Relaxed structures from a DFT study of a neutral Sn atom on Si's site in clean Si(001)-2×1, with its top two layers of Ge

They can include metastable forms and reference structures, such as a clean host or a free molecule. Learned potentials proposed many of the starting structures, and made any amorphous part.

A slab (Ge32H32Si191Sn), relaxed in r2SCAN+rVV10 with the first 64 atoms held:
256
Lattice="15.3748 0 0 0 15.3748 0 0 0 32.5" pbc="T T F"
H 1.133 1.922 6
H 2.711 1.922 6
H 4.977 1.922 6
H 6.554 1.922 6
H 8.82 1.922 6
H 10.398 1.922 6
H 12.664 1.922 6
H 14.242 1.922 6
H 1.133 5.766 6
H 2.711 5.766 6
H 4.977 5.766 6
H 6.554 5.766 6
H 8.82 5.766 6
H 10.398 5.766 6
H 12.664 5.766 6
H 14.242 5.766 6
H 1.133 9.609 6
H 2.711 9.609 6
H 4.977 9.609 6
H 6.554 9.609 6
H 8.82 9.609 6
H 10.398 9.609 6
H 12.664 9.609 6
H 14.242 9.609 6
H 1.133 13.453 6
H 2.711 13.453 6
H 4.977 13.453 6
H 6.554 13.453 6
H 8.82 13.453 6
H 10.398 13.453 6
H 12.664 13.453 6
H 14.242 13.453 6
Si 0 1.922 6.968
Si 3.844 1.922 6.968
Si 7.687 1.922 6.968
Si 11.531 1.922 6.968
Si 0 5.766 6.968
Si 3.844 5.766 6.968
Si 7.687 5.766 6.968
Si 11.531 5.766 6.968
Si 0 9.609 6.968
Si 3.844 9.609 6.968
Si 7.687 9.609 6.968
Si 11.531 9.609 6.968
Si 0 13.453 6.968
Si 3.844 13.453 6.968
Si 7.687 13.453 6.968
Si 11.531 13.453 6.968
Si 0 0 8.327
Si 3.844 0 8.327
Si 7.687 0 8.327
Si 11.531 0 8.327
Si 0 3.844 8.327
Si 3.844 3.844 8.327
Si 7.687 3.844 8.327
Si 11.531 3.844 8.327
Si 0 7.687 8.327
Si 3.844 7.687 8.327
Si 7.687 7.687 8.327
Si 11.531 7.687 8.327
Si 0 11.531 8.327
Si 3.844 11.531 8.327
Si 7.687 11.531 8.327
Si 11.531 11.531 8.327
Si 1.922 0.001 9.681
Si 5.765 0 9.687
Si 9.609 0 9.682
Si 13.453 0 9.687
Si 1.922 3.845 9.681
Si 5.766 3.844 9.687
Si 9.609 3.844 9.682
Si 13.453 3.844 9.687
Si 1.922 7.687 9.681
Si 5.765 7.687 9.687
Si 9.609 7.687 9.682
Si 13.453 7.687 9.687
Si 1.922 11.53 9.681
Si 5.766 11.531 9.687
Si 9.609 11.531 9.682
Si 13.453 11.531 9.687
Si 1.922 1.923 11.037
Si 5.765 1.922 11.047
Si 9.609 1.922 11.038
Si 13.453 1.922 11.047
Si 1.922 5.766 11.038
Si 5.765 5.765 11.048
Si 9.609 5.766 11.039
Si 13.453 5.766 11.048
Si 1.922 9.608 11.037
Si 5.765 9.609 11.047
Si 9.609 9.609 11.038
Si 13.453 9.609 11.047
Si 1.922 13.453 11.035
Si 5.765 13.453 11.048
Si 9.609 13.453 11.038
Si 13.454 13.453 11.048
Si 0.006 1.923 12.401
Si 3.837 1.924 12.4
Si 7.693 1.922 12.401
Si 11.526 1.923 12.401
Si 0.006 5.766 12.402
Si 3.838 5.765 12.402
Si 7.693 5.766 12.402
Si 11.526 5.766 12.402
Si 0.007 9.607 12.4
Si 3.837 9.608 12.401
Si 7.692 9.609 12.401
Si 11.526 9.609 12.401
Si 0.008 13.451 12.4
Si 3.835 13.454 12.4
Si 7.693 13.453 12.401
Si 11.525 13.453 12.401
Si 0.017 -0.001 13.758
Si 3.835 0.003 13.758
Si 7.699 0.001 13.76
Si 11.526 0 13.759
Si 0.007 3.844 13.761
Si 3.833 3.844 13.763
Si 7.693 3.844 13.761
Si 11.521 3.844 13.761
Si 0.011 7.687 13.763
Si 3.837 7.687 13.761
Si 7.697 7.687 13.761
Si 11.525 7.687 13.761
Si 0.008 11.528 13.758
Si 3.827 11.532 13.758
Si 7.692 11.531 13.759
Si 11.52 11.53 13.76
Si 1.927 0.004 15.141
Si 5.765 0.004 15.097
Si 9.614 0.002 15.136
Si 1.919 3.844 15.141
Si 5.763 3.845 15.104
Si 9.606 3.843 15.138
Si 13.451 3.843 15.103
Si 1.925 7.687 15.141
Si 5.767 7.688 15.103
Si 9.612 7.688 15.138
Si 13.455 7.686 15.104
Si 1.917 11.527 15.141
Si 5.757 11.536 15.094
Si 9.605 11.529 15.136
Si 13.453 11.527 15.097
Si 13.461 15.37 15.094
Si 13.463 1.914 16.445
Si 5.756 9.617 16.445
Si 13.46 13.448 16.446
Si 5.758 13.458 16.446
Si 1.926 1.926 16.512
Si 5.768 1.922 16.454
Si 9.613 1.923 16.506
Si 1.922 5.766 16.508
Si 5.765 5.767 16.457
Si 9.609 5.765 16.503
Si 13.453 5.764 16.457
Si 1.918 9.605 16.512
Si 9.606 9.608 16.506
Si 13.451 9.609 16.454
Si 1.922 13.453 16.502
Si 9.609 13.453 16.499
Si 3.877 1.933 17.846
Si 7.663 1.921 17.84
Si 11.571 1.911 17.827
Si 15.348 1.915 17.843
Si 3.87 5.769 17.843
Si 7.663 5.77 17.839
Si 11.555 5.761 17.839
Si 15.349 5.762 17.843
Si 3.87 9.616 17.843
Si 7.648 9.62 17.827
Si 11.555 9.61 17.84
Si 15.341 9.598 17.846
Si 11.565 13.441 17.823
Si 3.867 13.455 17.837
Si 7.653 13.464 17.823
Si 15.351 13.451 17.837
Si 3.871 0.005 19.193
Si 7.666 3.848 19.197
Si 11.612 3.831 19.187
Si 15.35 3.839 19.2
Si 3.91 3.856 19.213
Si 3.869 7.692 19.2
Si 7.606 7.7 19.187
Si 11.553 7.683 19.197
Si 15.308 7.675 19.213
Si 3.893 11.538 19.205
Si 7.649 11.548 19.179
Si 11.578 11.533 19.201
Si 15.347 11.526 19.193
Si 7.641 15.372 19.201
Si 11.57 15.358 19.179
Si 15.326 15.368 19.205
Si 9.65 3.737 20.431
Si 9.569 7.793 20.431
Si 1.914 0.002 20.48
Si 1.939 3.838 20.476
Si 1.905 7.693 20.476
Si 1.929 11.53 20.48
Si 9.602 11.568 20.461
Si 9.617 15.337 20.461
Si 5.746 0.007 20.632
Si 5.787 11.544 20.634
Si 13.472 11.524 20.632
Si 13.432 15.361 20.635
Si 13.478 3.835 20.654
Si 5.803 3.86 20.658
Si 5.74 7.696 20.653
Si 13.415 7.671 20.658
Si 1.927 1.922 21.82
Si 9.619 1.861 21.779
Si 1.922 5.766 21.792
Si 1.917 9.61 21.82
Si 9.601 9.67 21.778
Si 1.922 13.453 21.81
Si 9.609 13.453 21.827
Si 5.772 1.928 22.013
Si 13.45 1.904 22.019
Sn 9.609 5.765 21.995
Si 5.768 9.626 22.019
Si 13.447 9.603 22.013
Si 13.451 13.439 22.017
Si 5.767 13.467 22.017
Si 13.467 5.749 22.058
Si 5.752 5.782 22.058
Ge 7.779 1.853 23.298
Ge 11.458 2.007 23.335
Ge 3.755 5.635 23.346
Ge 0.089 5.895 23.346
Ge 7.762 9.524 23.334
Ge 11.44 9.677 23.299
Ge 0.055 1.779 23.361
Ge 3.797 2.062 23.361
Ge 0.046 9.468 23.361
Ge 3.788 9.751 23.36
Ge 3.786 13.324 23.353
Ge 11.481 13.26 23.372
Ge 0.057 13.581 23.352
Ge 7.737 13.647 23.372
Ge 11.707 5.569 23.687
Ge 7.512 5.962 23.687
Ge 2.873 0.006 24.195
Ge 0.984 3.832 24.197
Ge 8.596 3.923 24.248
Ge 10.623 7.608 24.249
Ge 2.86 7.697 24.197
Ge 0.971 11.524 24.194
Ge 8.667 11.584 24.187
Ge 10.552 15.322 24.188
Ge 8.191 0.08 25.037
Ge 3.345 3.85 25.047
Ge 0.499 7.68 25.047
Ge 3.335 11.539 25.045
Ge 11.027 11.451 25.037
Ge 0.509 15.366 25.045
Ge 10.972 3.684 25.138
Ge 8.246 7.847 25.138

A slab (Ge32H32Si191Sn), relaxed in r2SCAN+rVV10 with the first 64 atoms held:
256
Lattice="15.3748 0 0 0 15.3748 0 0 0 32.5" pbc="T T F"
H 1.133 1.922 6
H 2.711 1.922 6
H 4.977 1.922 6
H 6.554 1.922 6
H 8.82 1.922 6
H 10.398 1.922 6
H 12.664 1.922 6
H 14.242 1.922 6
H 1.133 5.766 6
H 2.711 5.766 6
H 4.977 5.766 6
H 6.554 5.766 6
H 8.82 5.766 6
H 10.398 5.766 6
H 12.664 5.766 6
H 14.242 5.766 6
H 1.133 9.609 6
H 2.711 9.609 6
H 4.977 9.609 6
H 6.554 9.609 6
H 8.82 9.609 6
H 10.398 9.609 6
H 12.664 9.609 6
H 14.242 9.609 6
H 1.133 13.453 6
H 2.711 13.453 6
H 4.977 13.453 6
H 6.554 13.453 6
H 8.82 13.453 6
H 10.398 13.453 6
H 12.664 13.453 6
H 14.242 13.453 6
Si 0 1.922 6.968
Si 3.844 1.922 6.968
Si 7.687 1.922 6.968
Si 11.531 1.922 6.968
Si 0 5.766 6.968
Si 3.844 5.766 6.968
Si 7.687 5.766 6.968
Si 11.531 5.766 6.968
Si 0 9.609 6.968
Si 3.844 9.609 6.968
Si 7.687 9.609 6.968
Si 11.531 9.609 6.968
Si 0 13.453 6.968
Si 3.844 13.453 6.968
Si 7.687 13.453 6.968
Si 11.531 13.453 6.968
Si 0 0 8.327
Si 3.844 0 8.327
Si 7.687 0 8.327
Si 11.531 0 8.327
Si 0 3.844 8.327
Si 3.844 3.844 8.327
Si 7.687 3.844 8.327
Si 11.531 3.844 8.327
Si 0 7.687 8.327
Si 3.844 7.687 8.327
Si 7.687 7.687 8.327
Si 11.531 7.687 8.327
Si 0 11.531 8.327
Si 3.844 11.531 8.327
Si 7.687 11.531 8.327
Si 11.531 11.531 8.327
Si 1.922 0 9.682
Si 5.766 0 9.686
Si 9.609 0 9.682
Si 13.453 0 9.682
Si 1.922 3.843 9.683
Si 5.765 3.843 9.687
Si 9.609 3.843 9.683
Si 13.453 3.843 9.687
Si 1.922 7.687 9.683
Si 5.766 7.687 9.687
Si 9.609 7.687 9.683
Si 13.453 7.687 9.686
Si 1.922 11.532 9.683
Si 5.765 11.531 9.687
Si 9.609 11.532 9.683
Si 13.453 11.532 9.687
Si 1.922 1.921 11.04
Si 5.766 1.921 11.047
Si 9.609 1.921 11.039
Si 13.453 1.918 11.043
Si 1.922 5.765 11.039
Si 5.766 5.766 11.047
Si 9.609 5.765 11.039
Si 13.453 5.766 11.046
Si 1.922 9.609 11.039
Si 5.766 9.609 11.047
Si 9.609 9.61 11.039
Si 13.453 9.609 11.046
Si 1.922 13.454 11.04
Si 5.766 13.454 11.047
Si 9.609 13.454 11.04
Si 13.453 13.457 11.043
Si 0.002 1.917 12.398
Si 3.84 1.921 12.403
Si 7.691 1.92 12.403
Si 11.529 1.917 12.398
Si 0.004 5.765 12.402
Si 3.839 5.766 12.402
Si 7.692 5.765 12.402
Si 11.527 5.766 12.401
Si 0.004 9.609 12.401
Si 3.839 9.61 12.402
Si 7.692 9.609 12.402
Si 11.527 9.61 12.401
Si 0.003 13.457 12.399
Si 3.84 13.455 12.403
Si 7.691 13.454 12.403
Si 11.529 13.458 12.398
Si 0.006 0 13.765
Si 3.834 0 13.765
Si 7.691 0 13.765
Si 11.519 0 13.765
Si 0.005 3.838 13.754
Si 3.84 3.843 13.761
Si 7.697 3.842 13.761
Si 11.532 3.838 13.753
Si 0.004 7.687 13.761
Si 3.833 7.688 13.762
Si 7.693 7.687 13.761
Si 11.521 7.688 13.761
Si 0.005 11.536 13.754
Si 3.839 11.532 13.761
Si 7.697 11.532 13.762
Si 11.532 11.537 13.753
Si 1.92 0 15.142
Si 5.762 0 15.112
Si 9.603 0 15.143
Si 13.449 0 15.107
Si 1.918 3.834 15.125
Si 5.768 3.844 15.108
Si 9.621 3.833 15.124
Si 13.456 3.843 15.104
Si 1.917 7.687 15.137
Si 5.763 7.688 15.104
Si 9.607 7.687 15.136
Si 13.45 7.687 15.106
Si 1.918 11.541 15.125
Si 5.768 11.531 15.108
Si 9.621 11.541 15.124
Si 13.456 11.532 15.104
Si 1.924 1.923 16.507
Si 5.765 1.924 16.464
Si 9.606 1.923 16.507
Si 13.452 1.923 16.46
Si 1.91 5.751 16.486
Si 5.766 5.768 16.459
Si 9.622 5.75 16.485
Si 13.453 5.765 16.459
Si 1.911 9.624 16.486
Si 5.766 9.607 16.46
Si 9.622 9.624 16.485
Si 13.453 9.61 16.459
Si 1.924 13.451 16.507
Si 5.765 13.451 16.464
Si 9.606 13.451 16.508
Si 13.452 13.452 16.459
Si 11.553 1.921 17.841
Si 15.352 1.927 17.84
Si 3.849 5.749 17.82
Si 7.684 5.743 17.817
Si 11.555 5.767 17.842
Si 15.351 5.763 17.841
Si 3.849 9.625 17.82
Si 7.684 9.632 17.818
Si 11.555 9.606 17.842
Si 15.351 9.612 17.841
Si 15.352 13.449 17.84
Si 11.553 13.453 17.841
Si 3.869 1.922 17.851
Si 7.66 1.927 17.851
Si 7.66 13.448 17.851
Si 3.87 13.452 17.85
Si 3.779 7.687 19.128
Si 7.793 7.687 19.109
Si 3.896 0 19.215
Si 7.659 0 19.204
Si 11.577 0 19.201
Si 15.355 0 19.19
Si 3.867 3.847 19.21
Si 7.634 3.847 19.221
Si 11.552 3.845 19.198
Si 15.324 3.846 19.207
Si 11.599 7.687 19.211
Si 15.339 7.688 19.198
Si 3.867 11.528 19.21
Si 7.634 11.528 19.221
Si 11.552 11.529 19.197
Si 15.324 11.53 19.207
Si 1.931 0.001 20.487
Si 9.619 -0.001 20.486
Si 1.907 3.846 20.491
Si 9.598 3.844 20.493
Si 1.902 7.688 20.496
Si 9.656 7.686 20.498
Si 1.907 11.531 20.491
Si 9.598 11.529 20.492
Si 13.476 0 20.619
Si 13.428 3.845 20.634
Si 13.48 7.687 20.636
Si 13.428 11.529 20.634
Si 5.787 0 20.654
Si 5.74 3.812 20.662
Sn 5.801 7.688 20.693
Si 5.74 11.563 20.662
Si 1.917 1.923 21.821
Si 9.607 1.919 21.822
Si 1.933 5.764 21.833
Si 9.606 5.76 21.836
Si 1.934 9.614 21.832
Si 9.606 9.613 21.835
Si 1.917 13.454 21.822
Si 9.607 13.453 21.822
Si 5.763 1.905 22.039
Si 13.45 1.915 22.001
Si 13.457 5.766 22.016
Si 13.457 9.608 22.015
Si 5.763 13.47 22.04
Si 13.45 13.459 22.001
Si 5.766 5.614 22.174
Si 5.766 9.761 22.174
Ge 11.484 1.779 23.349
Ge 11.484 13.597 23.349
Ge 3.773 1.791 23.375
Ge 0.041 2.047 23.351
Ge 7.749 2.061 23.378
Ge 0.053 5.624 23.366
Ge 7.782 5.591 23.439
Ge 3.76 5.864 23.432
Ge 11.485 5.902 23.364
Ge 3.76 9.511 23.431
Ge 11.485 9.475 23.363
Ge 0.055 9.745 23.364
Ge 7.783 9.784 23.439
Ge 0.039 13.322 23.353
Ge 7.75 13.315 23.376
Ge 3.773 13.584 23.376
Ge 8.672 0.001 24.195
Ge 10.595 3.834 24.209
Ge 0.961 7.684 24.212
Ge 8.666 7.687 24.23
Ge 10.596 11.542 24.209
Ge 0.963 15.372 24.199
Ge 2.808 3.817 24.252
Ge 2.809 11.557 24.251
Ge 11.038 0.001 25.044
Ge 11.04 7.688 25.049
Ge 3.322 0 25.055
Ge 0.436 3.823 25.057
Ge 8.258 3.806 25.104
Ge 3.319 7.687 25.083
Ge 0.437 11.545 25.056
Ge 8.258 11.57 25.103

A slab (Ge32H32Si191Sn), relaxed in r2SCAN+rVV10 with the first 64 atoms held:
256
Lattice="15.3748 0 0 0 15.3748 0 0 0 32.5" pbc="T T F"
H 1.133 1.922 6
H 2.711 1.922 6
H 4.977 1.922 6
H 6.554 1.922 6
H 8.82 1.922 6
H 10.398 1.922 6
H 12.664 1.922 6
H 14.242 1.922 6
H 1.133 5.766 6
H 2.711 5.766 6
H 4.977 5.766 6
H 6.554 5.766 6
H 8.82 5.766 6
H 10.398 5.766 6
H 12.664 5.766 6
H 14.242 5.766 6
H 1.133 9.609 6
H 2.711 9.609 6
H 4.977 9.609 6
H 6.554 9.609 6
H 8.82 9.609 6
H 10.398 9.609 6
H 12.664 9.609 6
H 14.242 9.609 6
H 1.133 13.453 6
H 2.711 13.453 6
H 4.977 13.453 6
H 6.554 13.453 6
H 8.82 13.453 6
H 10.398 13.453 6
H 12.664 13.453 6
H 14.242 13.453 6
Si 0 1.922 6.968
Si 3.844 1.922 6.968
Si 7.687 1.922 6.968
Si 11.531 1.922 6.968
Si 0 5.766 6.968
Si 3.844 5.766 6.968
Si 7.687 5.766 6.968
Si 11.531 5.766 6.968
Si 0 9.609 6.968
Si 3.844 9.609 6.968
Si 7.687 9.609 6.968
Si 11.531 9.609 6.968
Si 0 13.453 6.968
Si 3.844 13.453 6.968
Si 7.687 13.453 6.968
Si 11.531 13.453 6.968
Si 0 0 8.327
Si 3.844 0 8.327
Si 7.687 0 8.327
Si 11.531 0 8.327
Si 0 3.844 8.327
Si 3.844 3.844 8.327
Si 7.687 3.844 8.327
Si 11.531 3.844 8.327
Si 0 7.687 8.327
Si 3.844 7.687 8.327
Si 7.687 7.687 8.327
Si 11.531 7.687 8.327
Si 0 11.531 8.327
Si 3.844 11.531 8.327
Si 7.687 11.531 8.327
Si 11.531 11.531 8.327
Si 1.922 0 9.682
Si 5.765 0 9.686
Si 9.609 0 9.682
Si 13.453 0 9.682
Si 1.922 3.843 9.683
Si 5.766 3.843 9.687
Si 9.609 3.843 9.683
Si 13.453 3.843 9.687
Si 1.922 7.687 9.683
Si 5.765 7.687 9.687
Si 9.609 7.687 9.683
Si 13.453 7.687 9.686
Si 1.922 11.532 9.683
Si 5.766 11.531 9.687
Si 9.609 11.532 9.683
Si 13.453 11.532 9.687
Si 1.923 1.921 11.039
Si 5.766 1.921 11.047
Si 9.609 1.921 11.04
Si 13.453 1.918 11.043
Si 1.922 5.765 11.039
Si 5.766 5.766 11.047
Si 9.609 5.765 11.039
Si 13.453 5.766 11.046
Si 1.922 9.61 11.039
Si 5.766 9.609 11.047
Si 9.609 9.609 11.039
Si 13.453 9.609 11.046
Si 1.923 13.454 11.04
Si 5.766 13.454 11.047
Si 9.609 13.454 11.04
Si 13.453 13.457 11.043
Si 0.003 1.917 12.398
Si 3.84 1.921 12.403
Si 7.691 1.92 12.403
Si 11.528 1.918 12.399
Si 0.004 5.765 12.401
Si 3.839 5.765 12.402
Si 7.692 5.765 12.402
Si 11.527 5.765 12.401
Si 0.004 9.609 12.401
Si 3.839 9.61 12.402
Si 7.692 9.609 12.402
Si 11.527 9.61 12.402
Si 0.002 13.457 12.398
Si 3.84 13.454 12.403
Si 7.691 13.454 12.403
Si 11.529 13.458 12.398
Si 0.012 -0.001 13.765
Si 3.84 0 13.765
Si 7.697 0 13.765
Si 11.525 0 13.764
Si -0.001 3.837 13.753
Si 3.834 3.843 13.762
Si 7.692 3.842 13.761
Si 11.526 3.839 13.754
Si 0.01 7.687 13.761
Si 3.838 7.688 13.761
Si 7.698 7.687 13.762
Si 11.527 7.688 13.761
Si -0.001 11.536 13.753
Si 3.834 11.533 13.762
Si 7.692 11.532 13.761
Si 11.526 11.537 13.754
Si 1.928 0 15.142
Si 5.769 0 15.111
Si 9.611 0 15.142
Si 13.456 0 15.107
Si 1.91 3.833 15.124
Si 5.763 3.844 15.108
Si 9.613 3.834 15.125
Si 13.45 3.843 15.104
Si 1.925 7.687 15.136
Si 5.769 7.688 15.104
Si 9.614 7.687 15.137
Si 13.456 7.688 15.106
Si 1.91 11.541 15.124
Si 5.763 11.531 15.108
Si 9.613 11.541 15.125
Si 13.45 11.532 15.104
Si 1.925 1.923 16.508
Si 5.766 1.924 16.464
Si 9.607 1.923 16.507
Si 13.454 1.923 16.459
Si 1.909 5.75 16.485
Si 5.765 5.768 16.46
Si 9.62 5.751 16.486
Si 13.453 5.765 16.459
Si 1.909 9.624 16.485
Si 5.766 9.607 16.46
Si 9.621 9.624 16.486
Si 13.453 9.61 16.459
Si 1.925 13.452 16.507
Si 5.766 13.451 16.464
Si 9.607 13.451 16.507
Si 13.454 13.452 16.459
Si 11.554 1.926 17.84
Si 15.353 1.922 17.841
Si 3.847 5.743 17.817
Si 7.682 5.75 17.82
Si 11.555 5.762 17.84
Si 15.35 5.769 17.841
Si 3.848 9.632 17.818
Si 7.682 9.625 17.82
Si 11.555 9.611 17.841
Si 15.351 9.607 17.842
Si 11.554 13.448 17.84
Si 15.353 13.453 17.841
Si 3.871 1.927 17.851
Si 7.661 1.922 17.851
Si 3.871 13.447 17.85
Si 7.661 13.453 17.85
Si 3.738 7.687 19.109
Si 7.752 7.687 19.128
Si 3.872 0 19.204
Si 7.634 0 19.215
Si 11.551 0 19.19
Si 15.329 0 19.201
Si 3.897 3.847 19.22
Si 7.664 3.847 19.21
Si 11.582 3.845 19.207
Si 15.354 3.846 19.197
Si 11.566 7.687 19.199
Si 15.306 7.687 19.212
Si 3.897 11.528 19.22
Si 7.664 11.528 19.21
Si 11.582 11.529 19.207
Si 15.354 11.53 19.197
Si 1.913 0.001 20.486
Si 9.599 0 20.487
Si 1.933 3.846 20.492
Si 9.624 3.846 20.49
Si 1.875 7.688 20.499
Si 9.629 7.687 20.497
Si 1.933 11.532 20.492
Si 9.624 11.53 20.491
Si 13.43 -0.001 20.619
Si 13.477 3.845 20.634
Si 13.426 7.687 20.636
Si 13.477 11.529 20.634
Si 5.744 -0.001 20.655
Si 5.79 3.812 20.662
Sn 5.729 7.687 20.694
Si 5.791 11.563 20.662
Si 1.924 1.923 21.821
Si 9.613 1.922 21.82
Si 1.926 5.762 21.837
Si 9.598 5.762 21.834
Si 1.926 9.616 21.835
Si 9.598 9.613 21.832
Si 1.926 13.456 21.822
Si 9.614 13.453 21.822
Si 5.767 1.905 22.039
Si 13.456 1.915 22
Si 13.449 5.766 22.016
Si 13.449 9.608 22.015
Si 5.768 13.469 22.04
Si 13.456 13.459 22.001
Si 5.765 5.614 22.174
Si 5.765 9.76 22.174
Ge 0.048 1.777 23.348
Ge 0.049 13.594 23.348
Ge 7.758 1.791 23.374
Ge 11.491 2.049 23.35
Ge 3.781 2.058 23.376
Ge 3.749 5.588 23.442
Ge 11.478 5.626 23.366
Ge 0.046 5.899 23.364
Ge 7.771 5.865 23.432
Ge 0.046 9.473 23.363
Ge 7.772 9.511 23.43
Ge 11.477 9.746 23.364
Ge 3.747 9.782 23.439
Ge 3.783 13.312 23.38
Ge 11.492 13.322 23.353
Ge 7.758 13.584 23.376
Ge 10.567 -0.002 24.196
Ge 0.935 3.831 24.212
Ge 2.864 7.684 24.229
Ge 10.57 7.686 24.212
Ge 0.935 11.54 24.211
Ge 2.858 15.372 24.195
Ge 8.722 3.818 24.252
Ge 8.723 11.557 24.253
Ge 0.494 -0.001 25.043
Ge 0.492 7.687 25.047
Ge 8.208 0.001 25.055
Ge 3.273 3.802 25.105
Ge 11.094 3.824 25.056
Ge 8.213 7.689 25.083
Ge 11.095 11.546 25.057
Ge 3.273 11.566 25.106
